Relaxed surfaces of FeCo14Ge (P4/mmm)

Miller indices refer to the conventional cell with roughly a = 5.0 Å, c = 7.1 Å. A slab's termination, or an adsorbate's site, needn't be the most stable one. Unless it was free, the lattice is the bulk crystal's, which may come from another functional.

A (101) slab (42 Co, 3 Fe and 3 Ge atoms, net moment 76.3 μB), relaxed in RPBE with the first 24 atoms held:
48
Lattice="5.0382 0 0 0 8.7995 0 0 0 24.5242" pbc="T T F"
Ge 2.519 4.474 5.652
Co 0 0.091 5.922
Co 2.519 0.08 5.893
Co 1.26 2.261 5.887
Co 3.778 2.261 5.887
Co 0 4.501 5.894
Co 1.257 6.7 5.897
Co 3.781 6.7 5.897
Co 1.253 0.805 7.855
Co 3.785 0.805 7.855
Fe 0 3.025 7.922
Co 2.519 3.049 7.884
Co 1.259 5.256 7.913
Co 3.779 5.256 7.913
Co 0 7.426 7.875
Co 2.519 7.444 7.895
Co 0 1.588 9.97
Ge 2.519 1.588 9.97
Co 1.249 3.835 9.99
Co 3.79 3.835 9.99
Co 0 5.988 9.97
Co 2.519 5.988 9.97
Co 1.249 8.14 9.951
Co 3.79 8.14 9.951
Fe 0 0.147 12.042
Co 2.519 0.154 12.012
Co 0 4.549 12.02
Co 2.519 4.553 12.04
Co 1.248 6.712 11.979
Co 3.791 6.712 11.979
Co 1.245 2.386 12.064
Co 3.793 2.386 12.064
Ge 2.519 7.521 14.027
Co 1.245 0.962 14.135
Co 3.793 0.962 14.135
Co 0 3.1 14.097
Co 2.519 3.108 14.124
Co 1.244 5.253 14.091
Co 3.794 5.253 14.091
Co 0 7.504 14.118
Co 0 1.658 16.125
Co 2.519 1.662 16.11
Co 1.268 3.849 16.106
Co 3.77 3.849 16.106
Co 2.519 6.051 16.086
Co 1.245 8.282 16.133
Co 3.793 8.282 16.133
Fe 0 6.057 16.179

A (101) slab with O added as an adsorbate (84 Co, 6 Fe, 6 Ge and 1 O atoms, net moment 153.5 μB), relaxed in RPBE with the first 48 atoms held:
97
Lattice="-10.0763 0 0 -5.0382 -8.7995 0 0 0 24.5242" pbc="T T F"
Ge -7.557 -4.326 5.652
Ge -2.519 -4.326 5.652
Co -12.595 -8.72 5.893
Co -10.076 -8.709 5.922
Co -7.557 -8.72 5.893
Co -5.038 -8.709 5.922
Co -11.337 -6.539 5.887
Co -8.816 -6.539 5.887
Co -6.299 -6.539 5.887
Co -3.778 -6.539 5.887
Co -10.076 -4.298 5.894
Co -5.038 -4.298 5.894
Co -8.819 -2.1 5.897
Co -6.295 -2.1 5.897
Co -3.781 -2.1 5.897
Co -1.257 -2.1 5.897
Co -13.861 -7.994 7.855
Co -11.33 -7.994 7.855
Co -8.823 -7.994 7.855
Co -6.291 -7.994 7.855
Co -12.595 -5.75 7.884
Fe -10.076 -5.774 7.922
Co -7.557 -5.75 7.884
Fe -5.038 -5.774 7.922
Co -11.335 -3.543 7.913
Co -8.818 -3.543 7.913
Co -6.297 -3.543 7.913
Co -3.779 -3.543 7.913
Co -10.076 -1.374 7.875
Co -7.557 -1.356 7.895
Co -5.038 -1.374 7.875
Co -2.519 -1.356 7.895
Ge -12.595 -7.212 9.97
Co -10.076 -7.212 9.97
Ge -7.557 -7.212 9.97
Co -5.038 -7.212 9.97
Co -11.325 -4.964 9.99
Co -8.828 -4.964 9.99
Co -6.287 -4.964 9.99
Co -3.79 -4.964 9.99
Co -10.076 -2.812 9.97
Co -7.557 -2.812 9.97
Co -5.038 -2.812 9.97
Co -2.519 -2.812 9.97
Co -8.828 -0.66 9.951
Co -6.287 -0.66 9.951
Co -3.79 -0.66 9.951
Co -1.249 -0.66 9.951
Co -7.555 -8.659 12.024
Fe -5.038 -8.658 12.046
Co -12.592 -8.644 12.005
Fe -10.074 -8.65 12.033
Co -5.033 -4.251 12.023
Co -10.076 -4.245 12.027
Co -7.559 -4.246 12.043
Co -2.516 -4.242 12.042
Co -8.831 -2.086 11.983
Co -6.282 -2.09 11.974
Co -3.784 -2.086 11.984
Co -1.249 -2.086 11.991
Co -11.317 -6.41 12.056
Co -8.828 -6.41 12.057
Co -6.282 -6.42 12.066
Co -3.79 -6.413 12.056
Ge -7.549 -1.284 14.01
Co -6.284 -7.85 14.146
Co -13.866 -7.833 14.114
Co -11.315 -7.832 14.125
Co -8.822 -7.837 14.12
Co -12.592 -5.691 14.104
Co -10.066 -5.699 14.083
Co -7.553 -5.689 14.12
Co -5.036 -5.701 14.087
Co -11.319 -3.535 14.131
Co -8.834 -3.534 14.111
Co -6.278 -3.548 14.084
Co -3.789 -3.538 14.098
Co -5.028 -1.289 14.098
Ge -2.509 -1.296 14.098
Co -10.085 -1.295 14.157
Co -12.588 -7.138 16.091
Co -10.068 -7.145 16.113
Co -7.551 -7.133 16.104
Co -5.022 -7.143 16.111
Co -11.327 -5.001 16.08
Co -8.793 -4.966 16.102
Co -6.292 -4.956 16.104
Co -3.76 -4.965 16.09
Co -7.528 -2.755 16.082
Co -8.777 -0.5 16.09
Co -6.278 -0.52 16.11
Co -3.826 -0.486 16.125
Co -2.534 -2.814 16.213
Fe -5.024 -2.742 16.151
Fe -10.014 -2.773 16.28
Co -1.212 -0.454 16.268
O -1.275 -1.991 17.347

A (101) slab with O added as an adsorbate (84 Co, 6 Fe, 6 Ge and 1 O atoms, net moment 153.9 μB), relaxed in RPBE with the first 48 atoms held:
97
Lattice="-10.0763 0 0 -5.0382 -8.7995 0 0 0 24.5242" pbc="T T F"
Ge -7.557 -4.326 5.652
Ge -2.519 -4.326 5.652
Co -12.595 -8.72 5.893
Co -10.076 -8.709 5.922
Co -7.557 -8.72 5.893
Co -5.038 -8.709 5.922
Co -11.337 -6.539 5.887
Co -8.816 -6.539 5.887
Co -6.299 -6.539 5.887
Co -3.778 -6.539 5.887
Co -10.076 -4.298 5.894
Co -5.038 -4.298 5.894
Co -8.819 -2.1 5.897
Co -6.295 -2.1 5.897
Co -3.781 -2.1 5.897
Co -1.257 -2.1 5.897
Co -13.861 -7.994 7.855
Co -11.33 -7.994 7.855
Co -8.823 -7.994 7.855
Co -6.291 -7.994 7.855
Co -12.595 -5.75 7.884
Fe -10.076 -5.774 7.922
Co -7.557 -5.75 7.884
Fe -5.038 -5.774 7.922
Co -11.335 -3.543 7.913
Co -8.818 -3.543 7.913
Co -6.297 -3.543 7.913
Co -3.779 -3.543 7.913
Co -10.076 -1.374 7.875
Co -7.557 -1.356 7.895
Co -5.038 -1.374 7.875
Co -2.519 -1.356 7.895
Ge -12.595 -7.212 9.97
Co -10.076 -7.212 9.97
Ge -7.557 -7.212 9.97
Co -5.038 -7.212 9.97
Co -11.325 -4.964 9.99
Co -8.828 -4.964 9.99
Co -6.287 -4.964 9.99
Co -3.79 -4.964 9.99
Co -10.076 -2.812 9.97
Co -7.557 -2.812 9.97
Co -5.038 -2.812 9.97
Co -2.519 -2.812 9.97
Co -8.828 -0.66 9.951
Co -6.287 -0.66 9.951
Co -3.79 -0.66 9.951
Co -1.249 -0.66 9.951
Co -12.596 -8.662 12.008
Co -7.557 -8.662 12.008
Fe -5.038 -8.671 12.038
Co -10.076 -4.272 12.015
Co -7.555 -4.266 12.042
Co -5.038 -4.266 12.023
Co -2.522 -4.266 12.042
Co -8.826 -2.105 11.98
Co -6.283 -2.103 11.988
Co -3.793 -2.103 11.988
Co -1.25 -2.105 11.98
Fe -10.076 -8.675 12.054
Co -11.323 -6.437 12.07
Co -8.83 -6.437 12.07
Co -6.281 -6.429 12.063
Co -3.796 -6.429 12.063
Ge -7.551 -1.301 14.033
Ge -2.525 -1.301 14.033
Co -13.871 -7.871 14.128
Co -6.282 -7.871 14.128
Co -12.594 -5.733 14.121
Co -10.076 -5.745 14.1
Co -7.559 -5.733 14.121
Co -5.038 -5.732 14.105
Co -11.317 -3.585 14.084
Co -8.836 -3.585 14.084
Co -6.276 -3.581 14.106
Co -3.8 -3.581 14.106
Co -10.076 -1.336 14.102
Co -11.319 -7.887 14.152
Co -8.833 -7.887 14.152
Co -5.038 -1.346 14.166
Co -12.604 -7.178 16.104
Co -7.548 -7.178 16.104
Co -5.038 -7.19 16.129
Co -10.076 -7.144 16.121
Co -11.35 -4.999 16.099
Co -8.803 -4.999 16.099
Co -6.304 -5.008 16.109
Co -3.772 -5.008 16.109
Co -7.591 -2.824 16.065
Co -2.485 -2.824 16.065
Co -8.843 -0.555 16.117
Co -1.234 -0.555 16.117
Fe -10.076 -2.775 16.176
Co -6.364 -0.576 16.207
Co -3.712 -0.576 16.207
Fe -5.038 -2.816 16.299
O -5.038 -1.245 17.355

A (101) slab with O added as an adsorbate (84 Co, 6 Fe, 6 Ge and 1 O atoms, net moment 153.3 μB), relaxed in RPBE with the first 48 atoms held:
97
Lattice="-10.0763 0 0 -5.0382 -8.7995 0 0 0 24.5242" pbc="T T F"
Ge -7.557 -4.326 5.652
Ge -2.519 -4.326 5.652
Co -12.595 -8.72 5.893
Co -10.076 -8.709 5.922
Co -7.557 -8.72 5.893
Co -5.038 -8.709 5.922
Co -11.337 -6.539 5.887
Co -8.816 -6.539 5.887
Co -6.299 -6.539 5.887
Co -3.778 -6.539 5.887
Co -10.076 -4.298 5.894
Co -5.038 -4.298 5.894
Co -8.819 -2.1 5.897
Co -6.295 -2.1 5.897
Co -3.781 -2.1 5.897
Co -1.257 -2.1 5.897
Co -13.861 -7.994 7.855
Co -11.33 -7.994 7.855
Co -8.823 -7.994 7.855
Co -6.291 -7.994 7.855
Co -12.595 -5.75 7.884
Fe -10.076 -5.774 7.922
Co -7.557 -5.75 7.884
Fe -5.038 -5.774 7.922
Co -11.335 -3.543 7.913
Co -8.818 -3.543 7.913
Co -6.297 -3.543 7.913
Co -3.779 -3.543 7.913
Co -10.076 -1.374 7.875
Co -7.557 -1.356 7.895
Co -5.038 -1.374 7.875
Co -2.519 -1.356 7.895
Ge -12.595 -7.212 9.97
Co -10.076 -7.212 9.97
Ge -7.557 -7.212 9.97
Co -5.038 -7.212 9.97
Co -11.325 -4.964 9.99
Co -8.828 -4.964 9.99
Co -6.287 -4.964 9.99
Co -3.79 -4.964 9.99
Co -10.076 -2.812 9.97
Co -7.557 -2.812 9.97
Co -5.038 -2.812 9.97
Co -2.519 -2.812 9.97
Co -8.828 -0.66 9.951
Co -6.287 -0.66 9.951
Co -3.79 -0.66 9.951
Co -1.249 -0.66 9.951
Fe -10.074 -8.65 12.044
Co -7.557 -8.652 12.018
Fe -5.04 -8.65 12.044
Co -12.595 -8.643 12.01
Co -10.08 -4.248 12.023
Co -7.557 -4.246 12.031
Co -5.035 -4.248 12.023
Co -2.519 -4.242 12.043
Co -8.833 -2.084 11.981
Co -6.282 -2.084 11.981
Co -3.788 -2.085 11.982
Co -1.25 -2.085 11.982
Co -11.322 -6.41 12.059
Co -8.83 -6.416 12.068
Co -6.285 -6.416 12.068
Co -3.793 -6.41 12.059
Ge -7.557 -1.28 14.02
Co -13.868 -7.83 14.125
Co -11.322 -7.83 14.125
Co -12.595 -5.688 14.113
Co -10.077 -5.698 14.092
Co -7.557 -5.689 14.113
Co -5.038 -5.698 14.092
Co -11.333 -3.537 14.105
Co -8.83 -3.548 14.074
Co -6.285 -3.548 14.074
Co -3.782 -3.537 14.105
Co -10.09 -1.28 14.126
Co -5.025 -1.28 14.126
Ge -2.519 -1.285 14.083
Co -8.831 -7.851 14.153
Co -6.283 -7.851 14.153
Co -12.595 -7.13 16.105
Co -10.086 -7.131 16.116
Co -7.557 -7.073 16.106
Co -5.029 -7.131 16.116
Co -11.344 -4.952 16.093
Co -3.77 -4.952 16.093
Co -8.816 -4.947 16.097
Co -6.299 -4.947 16.097
Fe -10.033 -2.761 16.145
Fe -5.081 -2.761 16.145
Co -7.557 -2.739 16.073
Co -8.821 -0.507 16.112
Co -6.293 -0.507 16.112
Co -2.519 -2.773 16.208
Co -3.837 -0.485 16.245
Co -1.201 -0.485 16.245
O -2.519 -1.267 17.329

A (101) slab (42 Co, 3 Fe and 3 Ge atoms, net moment 84.2 μB), relaxed in r2SCAN with the first 16 atoms held:
48
Lattice="4.9793 0 0 0 8.7013 0 0 0 24.4053" pbc="T T F"
Co 0 1.578 11.176
Ge 2.49 1.578 11.176
Co 1.238 3.798 11.199
Co 3.741 3.798 11.199
Co 0 5.929 11.176
Co 2.49 5.929 11.176
Co 1.238 8.059 11.153
Co 3.741 8.059 11.153
Fe 0 0.153 13.218
Co 2.49 0.153 13.218
Co 0 4.504 13.218
Co 2.49 4.504 13.218
Co 1.238 6.643 13.184
Co 3.741 6.643 13.184
Co 1.238 2.365 13.252
Co 3.741 2.365 13.252
Ge 2.49 4.452 6.882
Co 0 4.516 7.146
Co 0 0.127 7.191
Co 2.49 0.1 7.172
Co 1.243 2.268 7.16
Co 3.736 2.268 7.16
Co 1.246 6.669 7.166
Co 3.733 6.669 7.166
Co 1.242 0.798 9.098
Co 3.737 0.798 9.098
Fe 0 3.015 9.105
Co 2.49 3.041 9.141
Co 1.252 5.224 9.147
Co 3.727 5.224 9.147
Co 0 7.36 9.11
Co 2.49 7.365 9.137
Ge 2.49 7.439 15.195
Co 1.24 0.964 15.299
Co 3.739 0.964 15.299
Co 0 3.059 15.25
Co 2.49 3.078 15.275
Co 1.22 5.201 15.253
Co 3.76 5.201 15.253
Co 0 7.413 15.301
Co 1.253 3.804 17.23
Co 3.726 3.804 17.23
Co 2.49 5.991 17.224
Co 0 1.644 17.26
Co 2.49 1.678 17.25
Co 1.234 8.207 17.269
Co 3.746 8.207 17.269
Fe 0 5.989 17.395

A (001) slab (28 Co, 2 Fe and 2 Ge atoms, net moment 56.7 μB), relaxed in r2SCAN with the first 16 atoms held:
32
Lattice="4.9793 0 0 0 4.9793 0 0 0 26.578" pbc="T T F"
Co 1.238 1.238 10.539
Co 3.741 1.238 10.539
Co 1.238 3.741 10.539
Co 3.741 3.741 10.539
Fe 0 0 12.372
Co 2.49 0 12.372
Co 0 2.49 12.372
Ge 2.49 2.49 12.372
Co 1.238 1.238 14.206
Co 3.741 1.238 14.206
Co 1.238 3.741 14.206
Co 3.741 3.741 14.206
Co 0 0 15.94
Co 2.49 0 15.94
Co 0 2.49 15.94
Co 2.49 2.49 15.94
Co 1.242 1.242 7.096
Co 3.737 1.242 7.096
Co 1.242 3.737 7.096
Co 3.737 3.737 7.096
Co 0 0 8.819
Co 2.49 0 8.786
Co 0 2.49 8.786
Co 2.49 2.49 8.789
Co 1.244 1.244 17.67
Co 3.736 1.244 17.67
Co 1.244 3.736 17.67
Co 3.736 3.736 17.67
Co 2.49 0 19.42
Co 0 2.49 19.42
Fe 0 0 19.462
Ge 2.49 2.49 19.607

A (100) slab (42 Co, 3 Fe and 3 Ge atoms, net moment 84.1 μB), relaxed in r2SCAN with the first 16 atoms held:
48
Lattice="4.9793 0 0 0 7.1358 0 0 0 27.8259" pbc="T T F"
Co 1.238 1.834 12.049
Co 3.741 1.834 12.049
Co 1.238 5.302 12.049
Co 3.741 5.302 12.049
Fe 0 0 13.287
Co 2.49 0 13.287
Co 0 3.568 13.287
Co 2.49 3.568 13.287
Co 1.238 1.834 14.525
Co 3.741 1.834 14.525
Co 1.238 5.302 14.525
Co 3.741 5.302 14.525
Co 0 0 15.777
Ge 2.49 0 15.777
Co 0 3.568 15.777
Co 2.49 3.568 15.777
Co 1.254 1.786 7.232
Co 3.725 1.786 7.232
Co 1.254 5.35 7.232
Co 3.725 5.35 7.232
Co 2.49 0 8.23
Co 2.49 3.568 8.245
Fe 0 0 8.286
Co 0 3.568 8.314
Co 1.23 1.84 9.548
Co 3.749 1.84 9.548
Co 1.23 5.296 9.548
Co 3.749 5.296 9.548
Co 0 0 10.795
Ge 2.49 0 10.783
Co 0 3.568 10.797
Co 2.49 3.568 10.772
Co 1.237 1.842 17.048
Co 3.742 1.842 17.048
Co 1.237 5.294 17.048
Co 3.742 5.294 17.048
Fe 0 0 18.248
Co 2.49 0 18.255
Co 0 3.568 18.275
Co 2.49 3.568 18.281
Co 1.248 1.799 19.536
Co 3.732 1.799 19.536
Co 1.248 5.336 19.536
Co 3.732 5.336 19.536
Co 0 0 20.595
Co 0 3.568 20.574
Co 2.49 3.568 20.587
Ge 2.49 0 20.801

A (201) slab (70 Co, 5 Fe and 5 Ge atoms, net moment 140 μB), relaxed in r2SCAN with the first 32 atoms held:
80
Lattice="4.9793 0 0 0 15.1153 0 0 0 26.458" pbc="T T F"
Co 0 0.908 11.161
Co 2.49 0.908 11.161
Co 0 8.466 11.161
Co 2.49 8.466 11.161
Co 1.238 6.421 11.758
Co 3.741 6.421 11.758
Co 1.238 13.974 11.771
Co 3.741 13.974 11.771
Co 0 4.277 12.336
Ge 2.49 4.277 12.336
Fe 0 11.835 12.336
Co 2.49 11.835 12.336
Co 1.238 2.133 12.914
Co 3.741 2.133 12.914
Co 1.238 9.696 12.901
Co 3.741 9.696 12.901
Co 0 0.088 13.511
Co 2.49 0.088 13.511
Co 0 7.646 13.511
Co 2.49 7.646 13.511
Co 1.238 5.596 14.122
Co 3.741 5.596 14.122
Co 1.238 13.158 14.109
Co 3.741 13.158 14.109
Fe 0 3.457 14.687
Co 2.49 3.457 14.687
Co 0 11.015 14.687
Ge 2.49 11.015 14.687
Co 1.238 1.318 15.251
Co 3.741 1.318 15.251
Co 1.238 8.871 15.265
Co 3.741 8.871 15.265
Co 1.254 0.269 7.244
Co 3.725 0.269 7.244
Fe 0 13.321 7.577
Co 2.49 13.38 7.775
Co 1.238 11.297 8.27
Co 3.741 11.297 8.27
Co 1.256 3.781 8.408
Co 3.723 3.781 8.408
Co 0 1.724 8.821
Co 2.49 1.723 8.76
Co 0 9.288 8.841
Co 2.49 9.262 8.876
Co 1.252 7.254 9.437
Co 3.728 7.254 9.437
Co 1.219 14.787 9.424
Co 3.76 14.787 9.424
Fe 0 5.166 9.946
Co 2.49 5.188 9.93
Co 0 12.638 9.938
Ge 2.49 12.636 10.067
Co 1.233 2.961 10.549
Co 3.747 2.961 10.549
Co 1.236 10.477 10.564
Co 3.743 10.477 10.564
Co 2.49 14.397 15.845
Co 0 6.819 15.857
Co 2.49 6.817 15.862
Co 0 14.414 15.873
Co 1.243 4.708 16.492
Co 3.736 4.708 16.492
Co 1.236 12.375 16.47
Co 3.743 12.375 16.47
Co 0 2.601 16.993
Fe 0 10.249 17.005
Co 2.49 10.235 17.005
Ge 2.49 2.676 17.241
Co 1.251 0.515 17.548
Co 3.729 0.515 17.548
Co 1.24 8.127 17.64
Co 3.739 8.127 17.64
Co 0 6.098 18.021
Co 2.49 6.102 18.026
Co 0 13.578 18.118
Co 2.49 13.591 18.131
Co 1.261 11.548 18.698
Co 3.718 11.548 18.698
Co 0 9.5 19.242
Ge 2.49 9.46 19.392
